Relaxed structures from a DFT study of these cases:
- an O vacancy near the interface of amorphous HfO2 on amorphous In2O3
- an O vacancy with added 2 F near the interface of amorphous HfO2 on amorphous In2O3

They can include metastable forms and reference structures, such as a clean host or a free molecule. Learned potentials proposed many of the starting structures, and made any amorphous part.

A periodic cell (F2Hf40In52O157), relaxed in r2SCAN:
251
Lattice="11 0 0 0 11 0 0 0 26.2338" pbc="T T T"
O 10.89 9.492 0.007
Hf 7.718 8.142 0.223
O 5.847 9.483 0.239
Hf 5.517 5.524 0.313
O 9.528 7.167 0.285
O 10.982 4.574 0.386
O 3.84 6.5 0.54
In 9.843 0.233 0.648
O 1.065 0.847 0.555
O 7.737 0.858 0.742
In 1.772 5.716 0.652
O 2.712 3.696 0.987
O 2.797 9.701 1.113
In 5.727 0.363 1.379
In 0.752 2.916 1.394
In 4.328 8.328 1.453
O 3.777 1.293 1.585
O 6.448 7.23 1.643
O 8.652 9.344 1.676
O 9.89 2.002 1.886
In 10.699 8.35 1.915
In 7.92 2.897 2.037
O 5.558 4.641 2.087
O 1.494 7.3 2.108
In 2.115 0.174 2.45
O 6.093 2.041 2.624
In 4.178 3.096 2.688
O 0.991 4.795 2.869
O 8.245 4.781 2.965
O 0.172 10.227 3.045
O 5.591 10.173 3.188
O 1.353 1.985 3.272
In 7.458 9.207 3.339
In 6.486 5.959 3.447
O 4.228 7.529 3.427
In 10.128 5.375 3.609
In 2.336 6.482 3.814
O 10.03 7.499 3.776
In 10.267 1.475 3.917
O 8.228 2.055 4.092
O 3.477 4.545 4.154
O 7.154 7.595 4.499
O 2.635 10.597 4.503
In 6.302 0.985 4.571
O 4.324 2.034 4.638
In 1.562 3.634 4.642
O 10.419 3.464 4.765
In 4.188 9.082 4.867
O 7.86 10.483 4.919
In 0.744 9.619 5.021
O 2.193 8.087 5.304
O 6.389 5.034 5.411
In 8.264 3.608 5.536
O 9.191 5.514 5.645
O 1.254 5.616 5.555
O 10.681 0.5 5.685
In 8.927 7.543 5.687
In 4.756 3.759 5.809
O 5.056 10.701 6.12
In 3.186 0.898 6.154
O 6.664 2.405 6.225
O 1.804 2.569 6.414
O 10.32 8.944 6.472
O 4.569 7.961 6.665
In 8.94 10.607 6.656
In 10.732 4.956 6.975
In 2.589 6.776 7.015
O 4.134 5.252 7.209
In 5.968 6.383 7.158
O 7.522 7.932 7.195
O 9.598 3.146 7.43
In 0.31 1.617 7.531
O 4.188 2.409 7.452
O 1.867 10.92 7.636
In 5.996 1.475 7.938
In 5.681 9.403 7.878
O 1.529 5.047 8.126
O 7.366 10.821 8.073
O 10.009 6.483 8.25
O 10.067 0.163 8.381
In 0.328 9.347 8.542
In 2.932 3.631 8.576
O 7.244 5.222 8.605
O 1.651 7.755 8.602
O 4.704 0.071 8.962
In 8.205 7.225 9.103
O 5.878 7.739 9.149
O 1.453 2.191 9.336
In 8.666 3.533 9.353
O 6.651 2.469 9.641
In 2.652 0.351 9.666
In 0.611 6.108 9.654
O 9.527 8.893 9.664
O 10.403 4.409 10.03
In 8.591 10.844 9.995
O 4.032 4.36 10.121
In 6.027 4.55 10.209
O 1.169 10.092 10.434
O 9.314 1.836 10.652
In 5.466 0.774 10.933
O 6.694 10.056 10.877
In 0.34 2.887 11.078
O 3.566 1.537 11.187
O 7.904 7.37 11.201
In 5.482 8.117 11.177
F 3.868 9.877 11.194
O 7.816 4.327 11.346
O 0.43 7.146 11.413
O 3.449 7.318 11.351
O 1.657 4.647 11.585
In 1.983 8.65 11.676
O 5.7 5.985 11.753
In 9.691 8.292 11.784
In 3.633 5.362 11.99
O 9.05 10.297 12.063
In 8.257 2.624 12.437
O 6.685 1.236 12.524
O 0.951 1.584 12.73
In 7.617 5.954 12.747
O 10.236 3.675 12.905
In 0.2 5.513 12.9
In 3.01 2.295 13.058
O 4.505 3.695 13.134
O 5.754 8.751 13.24
In 7.203 10.286 13.18
In 10.543 0.008 13.263
O 0.303 9.066 13.254
O 9.507 6.824 13.41
F 3.067 8.88 13.636
O 9.266 1.557 14
O 7.252 3.581 14.22
O 3.991 6.041 14.214
O 1.659 3.863 14.25
O 3.65 0.946 14.534
Hf 0.134 2.638 14.598
O 6.617 6.164 14.588
O 0.79 6.391 14.718
O 8.775 9.263 14.672
Hf 5.408 4.34 14.818
Hf 4.705 7.989 14.816
In 2.257 10.428 14.938
O 6.933 0.334 15.133
O 0.497 0.521 15.127
Hf 10.47 8.016 15.088
Hf 2.436 5.483 15.526
Hf 7.967 2.202 15.6
O 9.719 3.613 15.668
O 1.258 8.772 15.702
O 6.272 8.427 15.939
O 3.629 3.847 15.953
O 3.97 9.707 15.965
Hf 4.982 0.611 16.154
O 5.929 2.577 16.244
O 9.274 6.497 16.261
O 3.381 7.151 16.379
Hf 7.239 6.804 16.503
Hf 8.121 10.053 16.469
O 9.16 0.819 16.583
O 0.921 2.41 16.611
O 5.768 5.338 16.733
O 10.097 9.366 16.893
Hf 9.442 4.7 17.307
Hf 0.109 0.73 17.394
O 1.745 5.03 17.375
Hf 2.269 8.448 17.421
O 8.072 3.202 17.479
O 6.272 10.703 17.464
O 3.694 1.131 17.583
Hf 2.601 3.097 17.645
O 7.909 8.343 17.791
O 1.598 10.395 17.795
Hf 6.28 3.952 18.018
O 0.664 7.45 18.145
O 7.709 5.585 18.27
O 4.438 3.392 18.559
O 10.641 4.412 18.81
Hf 9.925 8.599 18.808
O 8.506 10.37 18.808
O 10.117 1.526 19.037
O 1.535 1.629 18.955
Hf 6.597 9.656 19.113
O 3.194 9.016 19.197
Hf 2.964 0.124 19.356
Hf 1.233 5.789 19.395
O 5.872 7.814 19.375
O 2.166 3.861 19.635
O 3.167 6.266 19.563
O 9.099 7.161 19.918
O 4.995 10.693 19.901
Hf 0.279 2.884 20.138
O 6.163 4.444 20.088
Hf 7.177 6.378 20.235
O 10.537 9.866 20.234
Hf 8.968 0.572 20.425
Hf 4.128 3.626 20.53
Hf 4.058 7.645 20.527
O 7.233 1.768 20.586
O 0.555 7.379 20.673
O 3.698 1.664 20.781
O 7.215 10.205 21.047
O 0.324 4.873 21.19
O 1.966 10.709 21.2
O 9.616 2.448 21.339
O 8.462 5.099 21.301
Hf 5.657 0.738 21.541
O 5.508 6.628 21.527
Hf 0.881 9.064 21.738
Hf 7.479 3.453 21.833
Hf 9.934 6.499 21.85
O 1.124 2.428 21.992
O 3.232 4.692 21.971
O 7.827 7.561 21.993
O 5.405 2.813 22.149
O 2.819 8.021 22.066
O 9.354 0.083 22.366
O 10.038 8.493 22.641
O 4.282 10.887 22.722
Hf 2.506 1.028 22.814
Hf 8.068 9.526 22.88
Hf 1.351 4.411 23.027
O 6.491 4.75 23.199
O 0.651 6.413 23.232
Hf 10.261 1.741 23.286
Hf 6.541 6.768 23.404
O 6.808 0.287 23.499
O 8.244 2.737 23.507
Hf 4.467 4.378 23.618
O 6.18 8.799 23.633
O 0.845 0.549 23.814
O 3.017 2.797 23.806
O 1.179 8.995 23.829
O 9.198 6.259 23.9
O 10.781 3.612 23.998
O 4.616 6.406 24.022
Hf 2.651 7.279 24.041
O 2.539 5.203 24.487
Hf 5.052 10.275 24.54
Hf 10.486 7.847 24.701
O 8.59 8.986 24.796
O 3.165 0.416 24.86
O 3.541 8.899 24.92
O 9.386 1.073 25.015
Hf 7.46 1.736 25.103
In 9.406 4.703 25.298
O 6.917 6.531 25.447
O 4.984 3.882 25.521
O 5.503 1.123 25.563
O 1.284 7.335 25.618
Hf 1.797 10.086 25.553
In 3.548 2.241 25.873
O 7.869 3.546 26.162

A periodic cell (F2Hf40In52O157), relaxed in r2SCAN:
251
Lattice="11 0 0 0 11 0 0 0 26.2338" pbc="T T T"
O 10.883 9.493 0.013
Hf 7.72 8.143 0.221
Hf 5.571 5.491 0.335
O 9.528 7.157 0.273
O 5.841 9.473 0.257
O 10.998 4.575 0.397
O 3.887 6.463 0.537
In 9.843 0.237 0.633
O 1.069 0.833 0.568
In 1.806 5.705 0.58
O 7.736 0.872 0.744
O 2.724 3.683 0.994
O 2.798 9.674 1.118
In 5.732 0.345 1.393
In 0.764 2.917 1.42
In 4.33 8.298 1.438
O 3.782 1.272 1.594
O 6.493 7.194 1.648
O 8.66 9.338 1.678
O 9.905 1.988 1.891
In 10.714 8.324 1.907
In 7.928 2.865 2.045
O 5.574 4.61 2.108
O 1.504 7.249 2.085
In 2.123 0.148 2.454
O 6.096 2.02 2.641
In 4.183 3.068 2.701
O 1.006 4.748 2.886
O 8.255 4.727 3.013
O 0.194 10.185 3.062
O 5.619 10.157 3.221
O 1.37 1.949 3.287
In 7.483 9.169 3.349
O 4.247 7.497 3.411
In 6.501 5.928 3.459
In 10.15 5.336 3.625
In 2.35 6.434 3.793
O 10.034 7.461 3.762
In 10.285 1.421 3.916
O 8.24 1.982 4.088
O 3.49 4.505 4.176
O 7.165 7.56 4.511
O 2.667 10.545 4.502
In 6.322 0.937 4.572
O 4.332 1.985 4.65
In 1.564 3.6 4.66
O 10.421 3.412 4.755
In 4.218 9.033 4.872
In 0.774 9.572 5.034
O 7.874 10.425 4.952
O 2.227 8.035 5.292
O 6.402 4.987 5.415
In 8.279 3.557 5.51
O 1.239 5.582 5.548
O 10.703 0.453 5.69
O 9.206 5.469 5.663
In 8.956 7.5 5.681
In 4.78 3.698 5.822
In 3.182 0.854 6.139
O 6.666 2.364 6.225
O 5.077 10.669 6.175
O 1.814 2.531 6.426
O 10.355 8.888 6.48
O 4.603 7.896 6.661
In 8.977 10.546 6.67
In 10.726 4.898 7.01
In 2.594 6.711 6.996
O 4.158 5.183 7.229
In 6.005 6.316 7.154
O 7.56 7.88 7.192
O 9.583 3.058 7.385
In 0.32 1.571 7.533
O 4.187 2.321 7.479
O 1.873 10.873 7.616
In 5.977 1.349 7.889
In 5.718 9.305 7.892
O 1.55 4.995 8.099
O 7.388 10.756 8.089
O 10.05 6.463 8.256
O 10.112 0.094 8.399
In 2.961 3.607 8.563
O 7.258 5.135 8.601
O 1.674 7.67 8.59
In 0.358 9.254 8.579
O 4.699 10.927 9.036
In 8.253 7.153 9.097
O 5.96 7.627 9.141
In 8.636 3.438 9.302
O 1.503 2.149 9.355
In 2.648 0.327 9.616
O 6.597 2.383 9.614
In 0.649 6.014 9.679
O 9.53 8.852 9.686
O 10.412 4.295 9.85
In 8.616 10.796 9.996
O 4.039 4.264 10.172
In 6.031 4.515 10.225
O 1.323 9.97 10.446
O 9.302 1.791 10.625
In 5.57 0.797 10.882
O 6.691 9.995 10.876
In 0.341 2.918 11.066
O 7.915 7.285 11.221
In 5.713 8.017 11.202
O 3.595 1.153 11.342
O 7.838 4.271 11.298
O 3.618 7.538 11.254
O 1.625 4.72 11.433
O 0.359 7.121 11.372
O 5.724 5.918 11.808
In 9.668 8.281 11.818
In 1.916 8.507 11.816
In 3.607 5.481 11.936
O 9.053 10.3 12.069
In 8.281 2.584 12.414
O 6.718 1.199 12.512
O 0.96 1.626 12.724
In 7.722 5.83 12.781
O 10.235 3.736 12.851
In 3.042 2.292 13.029
In 0.29 5.556 13.005
O 4.401 3.805 13.126
O 5.769 8.761 13.238
O 0.268 9.044 13.242
In 7.223 10.28 13.235
In 10.554 0.004 13.285
F 2.198 6.654 13.333
O 9.555 6.832 13.436
F 3.129 9.251 13.519
O 9.297 1.582 13.989
O 7.198 3.49 14.134
O 1.629 3.966 14.178
O 4.296 6.113 14.42
O 3.648 1.066 14.606
Hf 0.129 2.705 14.569
O 6.928 5.991 14.68
O 8.739 9.3 14.684
Hf 5.419 4.391 14.826
Hf 4.618 8.14 14.825
In 2.245 10.556 15.022
O 6.929 0.385 15.147
O 0.476 0.598 15.129
O 0.532 6.244 15.112
Hf 10.447 7.988 15.156
Hf 2.456 5.576 15.48
Hf 7.968 2.256 15.589
O 9.683 3.672 15.609
O 1.25 8.821 15.633
O 3.596 3.897 15.921
O 6.206 8.418 15.901
O 3.949 9.805 15.995
Hf 4.989 0.7 16.184
O 5.94 2.627 16.279
O 9.22 6.604 16.367
O 3.306 7.268 16.35
Hf 7.179 6.824 16.529
Hf 8.122 10.111 16.478
O 9.158 0.871 16.585
O 0.904 2.505 16.59
O 5.728 5.356 16.769
O 10.088 9.402 16.897
Hf 9.458 4.772 17.259
Hf 0.097 0.827 17.395
O 1.838 5.115 17.386
Hf 2.19 8.514 17.415
O 8.091 3.271 17.451
O 6.263 10.735 17.468
O 3.707 1.195 17.62
Hf 2.599 3.19 17.627
O 1.595 10.486 17.718
O 7.864 8.415 17.791
Hf 6.293 3.987 18.039
O 0.622 7.5 18.15
O 7.695 5.615 18.297
O 4.427 3.465 18.559
O 10.657 4.468 18.771
Hf 9.882 8.642 18.804
O 8.497 10.424 18.812
O 1.51 1.687 18.94
O 10.092 1.587 19.041
Hf 6.59 9.69 19.113
O 3.128 9.071 19.182
Hf 2.949 0.181 19.343
Hf 1.234 5.837 19.386
O 5.855 7.847 19.353
O 2.154 3.908 19.645
O 3.163 6.312 19.591
O 9.069 7.213 19.93
O 4.966 10.692 19.92
Hf 0.261 2.941 20.134
O 6.15 4.473 20.116
Hf 7.159 6.412 20.241
O 10.531 9.907 20.221
Hf 8.956 0.615 20.43
Hf 4.11 3.669 20.528
Hf 4.048 7.72 20.507
O 7.214 1.802 20.584
O 0.542 7.411 20.673
O 3.699 1.7 20.763
O 7.206 10.239 21.052
O 0.303 4.908 21.187
O 1.947 10.761 21.196
O 9.599 2.49 21.346
O 8.451 5.133 21.3
Hf 5.639 0.769 21.54
O 5.486 6.69 21.514
Hf 0.868 9.105 21.724
Hf 7.461 3.49 21.834
Hf 9.923 6.53 21.845
O 1.112 2.467 21.988
O 3.214 4.718 21.987
O 7.813 7.589 22.012
O 2.809 8.081 22.05
O 5.386 2.839 22.163
O 9.345 0.116 22.368
O 10.03 8.526 22.637
O 4.269 10.925 22.73
Hf 2.481 1.056 22.818
Hf 8.061 9.555 22.884
Hf 1.337 4.439 23.027
O 6.469 4.789 23.189
O 0.668 6.45 23.218
Hf 10.244 1.78 23.288
Hf 6.494 6.807 23.393
O 6.797 0.319 23.507
O 8.221 2.771 23.515
Hf 4.453 4.392 23.622
O 6.171 8.836 23.639
O 0.825 0.59 23.815
O 3.005 2.815 23.817
O 1.17 9.034 23.819
O 9.23 6.279 23.903
O 10.768 3.647 24.003
O 4.575 6.431 23.982
Hf 2.637 7.307 24.008
O 2.514 5.223 24.514
Hf 5.038 10.301 24.54
Hf 10.486 7.87 24.688
O 8.59 9.008 24.8
O 3.147 0.424 24.869
O 3.539 8.91 24.913
O 9.371 1.108 25.018
Hf 7.446 1.764 25.105
In 9.41 4.74 25.325
O 6.903 6.551 25.428
O 4.992 3.882 25.516
O 5.497 1.126 25.581
O 1.294 7.377 25.61
Hf 1.796 10.079 25.565
In 3.549 2.239 25.88
O 7.853 3.586 26.183

A periodic cell (F2Hf40In52O157, charge +1, net moment 1 μB), relaxed in r2SCAN:
251
Lattice="11 0 0 0 11 0 0 0 26.2338" pbc="T T T"
O 10.903 9.479 0.009
Hf 7.731 8.141 0.222
O 5.866 9.47 0.231
Hf 5.531 5.51 0.312
O 9.541 7.15 0.276
O 0.001 4.567 0.398
O 3.858 6.492 0.536
In 9.856 0.222 0.626
O 1.086 0.824 0.555
In 1.788 5.711 0.648
O 7.751 0.855 0.735
O 2.73 3.685 0.983
O 2.819 9.674 1.112
In 5.744 0.345 1.37
In 0.777 2.901 1.397
In 4.356 8.312 1.46
O 3.794 1.272 1.573
O 6.479 7.225 1.659
O 8.671 9.333 1.676
O 9.92 1.981 1.866
In 10.708 8.335 1.92
In 7.943 2.854 2.03
O 5.558 4.627 2.083
O 1.496 7.281 2.119
In 2.138 0.146 2.444
O 6.102 2.027 2.618
In 4.184 3.072 2.684
O 1.012 4.774 2.88
O 8.242 4.708 3.037
O 0.191 10.203 3.068
O 5.617 10.139 3.18
O 1.385 1.955 3.275
In 7.473 9.138 3.333
O 4.247 7.483 3.425
In 6.482 5.922 3.45
In 10.143 5.34 3.617
In 2.35 6.441 3.814
O 9.989 7.459 3.754
In 10.298 1.405 3.886
O 8.252 1.952 4.063
O 3.488 4.498 4.172
In 6.33 0.925 4.535
O 7.131 7.55 4.524
O 2.674 10.534 4.477
O 4.34 1.974 4.622
O 10.415 3.407 4.721
In 1.556 3.607 4.654
In 4.218 9.022 4.875
O 7.86 10.396 4.939
In 0.782 9.585 5.042
O 2.22 8.04 5.312
O 6.399 4.97 5.403
In 8.29 3.55 5.472
O 1.24 5.579 5.567
O 10.695 0.458 5.679
O 9.209 5.469 5.675
In 8.925 7.499 5.679
In 4.781 3.679 5.803
In 3.184 0.856 6.096
O 5.089 10.657 6.145
O 6.682 2.348 6.193
O 1.821 2.548 6.426
O 10.336 8.884 6.468
In 8.966 10.557 6.646
O 4.597 7.868 6.66
In 10.72 4.933 7.036
In 2.598 6.698 7.006
In 5.997 6.286 7.125
O 4.15 5.154 7.221
O 7.53 7.853 7.21
O 9.604 3.076 7.395
In 0.31 1.565 7.509
O 4.193 2.293 7.458
O 1.871 10.869 7.538
In 5.979 1.301 7.827
In 5.727 9.266 7.873
O 1.532 5 8.14
O 7.397 10.726 8.094
O 10.046 6.506 8.288
O 10.108 0.07 8.379
In 2.937 3.573 8.517
In 0.296 9.199 8.543
O 7.244 5.133 8.593
O 1.685 7.671 8.599
O 4.719 10.859 8.988
In 8.208 7.134 9.124
O 5.915 7.617 9.175
O 1.468 2.135 9.329
In 8.631 3.447 9.293
In 2.643 0.279 9.515
O 6.607 2.365 9.545
In 0.658 6.064 9.71
O 9.493 8.826 9.719
O 10.373 4.367 9.91
In 8.639 10.786 9.989
O 3.987 4.26 10.143
In 5.982 4.48 10.172
O 1.265 9.96 10.343
O 9.311 1.789 10.609
In 5.634 0.794 10.798
O 6.697 9.978 10.931
In 0.332 2.939 11.025
O 3.664 1.253 11.084
In 5.642 7.992 11.223
O 7.769 4.24 11.277
O 7.836 7.265 11.259
O 0.363 7.156 11.449
O 3.521 7.48 11.427
O 1.597 4.779 11.49
O 5.657 5.867 11.784
In 9.589 8.252 11.841
In 1.881 8.618 11.832
In 3.584 5.368 11.966
O 9.057 10.315 12.092
In 8.288 2.583 12.397
O 6.682 1.245 12.511
O 0.967 1.76 12.7
O 10.171 3.704 12.84
In 7.594 5.763 12.809
F 2.296 10.549 12.758
In 3.12 1.986 12.909
In 0.187 5.519 12.962
O 4.358 3.603 13.115
In 10.658 0.047 13.175
In 7.18 10.301 13.214
O 5.638 8.837 13.255
O 0.114 9.004 13.321
O 9.423 6.732 13.443
F 2.923 8.475 13.914
O 9.285 1.558 13.978
O 7.221 3.684 14.174
O 3.933 5.922 14.2
O 1.445 4.099 14.276
O 3.753 0.971 14.594
Hf 0.121 2.671 14.573
O 6.465 6.296 14.557
O 0.779 6.563 14.729
O 8.579 9.159 14.722
Hf 5.28 4.29 14.795
Hf 4.745 7.812 14.765
In 2.314 10.417 14.869
O 6.936 0.361 15.146
O 0.564 0.548 15.061
Hf 10.313 7.981 15.072
Hf 2.351 5.514 15.548
Hf 7.957 2.245 15.56
O 9.679 3.628 15.641
O 1.102 8.84 15.788
O 3.549 3.847 15.939
O 6.089 8.387 16.088
O 3.832 9.743 16.125
Hf 4.963 0.608 16.209
O 5.906 2.596 16.207
O 9.234 6.472 16.243
O 3.324 7.173 16.34
O 9.185 0.857 16.546
Hf 7.196 6.834 16.508
Hf 8.12 10.121 16.486
O 0.912 2.443 16.583
O 5.748 5.324 16.687
O 10.147 9.356 16.831
Hf 9.416 4.697 17.306
Hf 0.125 0.781 17.389
O 1.708 5.047 17.394
O 8.051 3.197 17.458
Hf 2.392 8.529 17.467
O 6.313 10.729 17.481
O 3.698 1.175 17.631
Hf 2.583 3.12 17.661
O 7.96 8.371 17.742
O 1.559 10.405 17.849
Hf 6.265 3.968 17.998
O 0.731 7.511 18.16
O 7.683 5.598 18.252
O 4.422 3.448 18.546
O 10.621 4.441 18.813
Hf 9.994 8.598 18.826
O 8.557 10.378 18.778
O 1.533 1.666 18.945
O 10.123 1.555 19.023
Hf 6.634 9.659 19.12
O 3.244 9.053 19.229
Hf 2.978 0.165 19.388
Hf 1.239 5.822 19.39
O 5.902 7.822 19.371
O 3.174 6.311 19.547
O 2.168 3.893 19.643
O 9.104 7.186 19.894
O 5.03 10.714 19.897
Hf 0.277 2.919 20.143
O 6.171 4.446 20.078
Hf 7.188 6.378 20.238
O 10.545 9.883 20.253
Hf 8.992 0.579 20.42
Hf 4.139 3.644 20.529
Hf 4.084 7.651 20.549
O 7.253 1.771 20.582
O 0.541 7.409 20.669
O 3.704 1.682 20.774
O 7.258 10.208 21.031
O 0.331 4.897 21.19
O 1.97 10.727 21.203
O 9.626 2.459 21.336
O 8.482 5.104 21.281
Hf 5.683 0.747 21.545
O 5.528 6.629 21.524
Hf 7.496 3.458 21.824
Hf 0.891 9.081 21.755
Hf 9.939 6.511 21.855
O 1.135 2.446 21.989
O 3.249 4.71 21.967
O 7.848 7.559 21.988
O 5.419 2.818 22.14
O 2.824 8.026 22.064
O 9.368 0.096 22.365
O 10.049 8.505 22.651
O 4.292 10.897 22.713
Hf 2.515 1.04 22.822
Hf 8.089 9.534 22.88
Hf 1.36 4.422 23.027
O 6.507 4.755 23.187
O 0.656 6.424 23.234
Hf 10.271 1.753 23.285
Hf 6.569 6.768 23.412
O 6.819 0.291 23.479
O 8.252 2.742 23.501
Hf 4.483 4.384 23.613
O 6.196 8.801 23.614
O 0.853 0.558 23.808
O 3.033 2.804 23.803
O 1.194 9 23.835
O 9.198 6.262 23.896
O 10.791 3.626 23.999
O 4.636 6.408 24.016
Hf 2.668 7.282 24.044
O 2.554 5.207 24.485
Hf 5.065 10.273 24.527
Hf 10.501 7.848 24.704
O 8.601 8.989 24.798
O 3.175 0.413 24.856
O 3.562 8.898 24.913
O 9.393 1.077 25.006
Hf 7.471 1.747 25.099
In 9.424 4.718 25.313
O 5.005 3.875 25.511
O 6.928 6.529 25.452
O 5.52 1.115 25.553
O 1.303 7.336 25.62
Hf 1.817 10.078 25.563
In 3.57 2.235 25.868
O 7.886 3.549 26.167

A periodic cell (F2Hf40In52O157, charge +1, net moment 1 μB), relaxed in r2SCAN:
251
Lattice="11 0 0 0 11 0 0 0 26.2338" pbc="T T T"
O 10.886 9.495 0.01
Hf 7.724 8.144 0.203
Hf 5.602 5.468 0.32
O 9.533 7.156 0.27
O 5.845 9.468 0.266
O 10.992 4.578 0.408
In 1.82 5.691 0.534
O 3.912 6.435 0.536
In 9.837 0.236 0.639
O 1.06 0.832 0.582
O 7.728 0.886 0.754
O 2.716 3.678 1
O 2.791 9.663 1.123
In 5.723 0.344 1.39
In 0.755 2.912 1.418
In 4.324 8.285 1.399
O 3.774 1.268 1.595
O 6.524 7.183 1.649
O 8.665 9.348 1.661
O 9.899 1.995 1.907
In 10.719 8.31 1.883
In 7.917 2.858 2.052
O 5.596 4.59 2.101
O 1.497 7.214 2.068
In 2.115 0.139 2.453
O 6.09 2.009 2.66
In 4.185 3.064 2.689
O 0.984 4.727 2.914
O 0.196 10.155 3.063
O 8.217 4.673 3.175
O 5.605 10.154 3.224
O 1.352 1.934 3.303
In 7.468 9.163 3.307
O 4.273 7.467 3.388
In 6.418 5.956 3.462
In 10.147 5.34 3.647
O 9.992 7.453 3.738
In 2.365 6.413 3.761
In 10.281 1.423 3.932
O 8.243 1.946 4.099
O 3.495 4.509 4.162
O 7.096 7.588 4.513
O 2.663 10.527 4.502
In 6.321 0.922 4.569
O 4.309 1.988 4.646
In 1.575 3.585 4.653
O 10.413 3.42 4.823
In 4.231 9.027 4.841
O 7.868 10.378 4.948
In 0.767 9.541 5.024
O 2.232 8.013 5.255
In 8.235 3.619 5.42
O 6.373 5.014 5.421
O 1.258 5.565 5.567
In 8.887 7.524 5.625
O 10.697 0.423 5.695
O 9.225 5.506 5.741
In 4.773 3.69 5.816
In 3.168 0.854 6.116
O 6.66 2.394 6.203
O 5.085 10.682 6.16
O 1.802 2.551 6.443
O 10.341 8.836 6.492
O 4.597 7.897 6.648
In 8.968 10.523 6.66
In 10.77 4.836 6.986
In 2.594 6.694 6.959
O 4.133 5.172 7.22
In 5.981 6.311 7.156
O 7.569 7.832 7.232
In 0.29 1.57 7.526
O 4.177 2.303 7.476
O 9.614 3.07 7.462
O 1.86 10.898 7.595
In 5.976 1.33 7.845
In 5.697 9.305 7.883
O 7.387 10.742 8.084
O 1.52 4.985 8.158
O 10.09 0.077 8.395
In 2.945 3.582 8.546
O 10.007 6.229 8.5
O 1.611 7.654 8.516
O 7.204 5.162 8.626
In 0.344 9.279 8.564
O 4.704 10.894 9.008
In 8.152 7.157 9.181
O 5.899 7.654 9.171
In 8.589 3.488 9.301
O 1.423 2.187 9.353
In 2.644 0.347 9.567
O 6.59 2.392 9.562
O 9.518 8.795 9.684
In 0.837 6.079 9.786
O 10.289 4.536 9.969
In 8.63 10.787 9.988
O 3.96 4.355 10.145
In 5.957 4.499 10.223
O 1.304 9.977 10.35
O 9.325 1.862 10.597
In 5.623 0.817 10.828
O 6.704 10.01 10.895
In 0.295 2.969 11.041
O 3.672 1.383 11.079
In 5.619 8.023 11.233
O 7.755 4.278 11.288
O 7.825 7.321 11.28
O 3.489 7.481 11.32
O 1.587 4.791 11.488
O 0.404 7.187 11.468
O 5.662 5.915 11.803
In 9.617 8.265 11.852
In 1.909 8.662 11.873
In 3.589 5.419 12.017
O 9.082 10.335 12.045
In 8.274 2.628 12.415
O 6.711 1.246 12.51
O 0.946 1.763 12.695
F 2.409 10.593 12.73
O 10.177 3.74 12.803
In 7.599 5.817 12.839
In 3.088 2.069 12.937
In 0.175 5.557 13.002
O 4.38 3.655 13.111
In 10.608 0.063 13.234
O 5.66 8.859 13.231
In 7.215 10.309 13.229
O 0.171 9.047 13.303
O 9.432 6.784 13.441
F 2.996 8.464 13.821
O 9.283 1.602 13.978
O 7.227 3.714 14.164
O 3.944 5.989 14.202
O 1.492 4.094 14.25
O 3.696 1.059 14.623
Hf 0.141 2.695 14.586
O 6.469 6.302 14.591
O 8.718 9.318 14.667
Hf 5.301 4.347 14.808
O 0.751 6.535 14.778
Hf 4.763 7.924 14.828
In 2.33 10.429 14.841
O 6.92 0.398 15.141
O 0.561 0.588 15.07
Hf 10.447 8.114 15.134
Hf 7.959 2.262 15.573
O 9.688 3.673 15.617
Hf 2.377 5.553 15.552
O 1.229 8.904 15.725
O 3.561 3.887 15.942
O 6.31 8.511 15.958
O 3.984 9.741 15.955
Hf 4.971 0.641 16.185
O 5.918 2.639 16.21
O 9.229 6.531 16.262
O 3.385 7.189 16.379
Hf 7.224 6.856 16.533
Hf 8.087 10.104 16.487
O 9.149 0.88 16.554
O 0.893 2.47 16.589
O 5.757 5.361 16.716
O 10.061 9.415 16.89
Hf 9.431 4.733 17.291
Hf 0.097 0.779 17.376
O 1.712 5.069 17.394
Hf 2.268 8.523 17.397
O 8.065 3.239 17.451
O 6.281 10.761 17.498
O 3.684 1.171 17.615
Hf 2.576 3.134 17.654
O 7.909 8.378 17.822
O 1.544 10.436 17.861
Hf 6.268 3.986 18.005
O 0.664 7.504 18.123
O 7.696 5.61 18.272
O 4.416 3.455 18.545
O 10.616 4.452 18.811
Hf 9.926 8.639 18.819
O 8.503 10.414 18.811
O 1.517 1.689 18.939
O 10.107 1.559 19.033
Hf 6.595 9.69 19.132
O 3.194 9.059 19.178
Hf 2.945 0.167 19.362
Hf 1.22 5.834 19.385
O 5.864 7.841 19.355
O 2.148 3.904 19.644
O 3.157 6.289 19.571
O 9.094 7.194 19.919
O 4.979 10.713 19.922
Hf 0.259 2.928 20.136
O 6.153 4.47 20.085
Hf 7.17 6.407 20.227
O 10.511 9.906 20.258
Hf 8.963 0.606 20.431
Hf 4.112 3.675 20.522
Hf 4.05 7.689 20.499
O 7.22 1.8 20.596
O 0.538 7.425 20.653
O 3.694 1.709 20.773
O 7.21 10.24 21.059
O 0.306 4.912 21.194
O 1.948 10.757 21.203
O 9.6 2.485 21.345
O 8.448 5.133 21.301
Hf 5.639 0.779 21.539
O 5.498 6.663 21.504
Hf 0.869 9.104 21.728
Hf 7.467 3.488 21.836
Hf 9.925 6.529 21.842
O 1.109 2.465 21.996
O 3.215 4.72 21.986
O 7.818 7.593 21.996
O 2.815 8.073 22.04
O 5.389 2.853 22.155
O 9.341 0.122 22.382
O 10.034 8.523 22.642
O 4.273 10.929 22.735
Hf 2.482 1.058 22.823
Hf 8.068 9.556 22.884
Hf 1.338 4.439 23.024
O 6.477 4.783 23.202
O 0.674 6.458 23.214
Hf 10.247 1.78 23.293
Hf 6.5 6.803 23.377
O 6.802 0.323 23.521
O 8.227 2.782 23.526
Hf 4.459 4.391 23.615
O 6.181 8.833 23.645
O 0.826 0.592 23.828
O 3.007 2.817 23.818
O 1.181 9.038 23.815
O 9.233 6.279 23.9
O 10.774 3.65 24.009
O 4.579 6.43 23.968
Hf 2.647 7.311 23.997
O 2.514 5.226 24.518
Hf 5.044 10.303 24.535
Hf 10.492 7.87 24.682
O 8.603 9.014 24.8
O 3.148 0.421 24.873
O 3.548 8.905 24.921
O 9.37 1.123 25.033
Hf 7.443 1.768 25.106
In 9.41 4.737 25.32
O 6.908 6.554 25.418
O 4.992 3.871 25.512
O 5.495 1.125 25.587
O 1.304 7.387 25.606
Hf 1.796 10.075 25.561
In 3.544 2.237 25.876
O 7.837 3.612 26.207
